Relaxed crystal structures

Ti4AgN2 (Cmcm), relaxed in r2SCAN:
{"group": "Cmcm", "cell": {"a": 3.079, "b": 10.557, "c": 10.998}, "sites": [["Ti", "4a", 0, 0, 0], ["Ti", "4c", 0, 0.4099, 0.25], ["Ti", "8f", 0, 0.2538, 0.6006], ["Ag", "4c", 0, 0.1115, 0.25], ["N", "8f", 0, 0.3675, 0.0597]]}
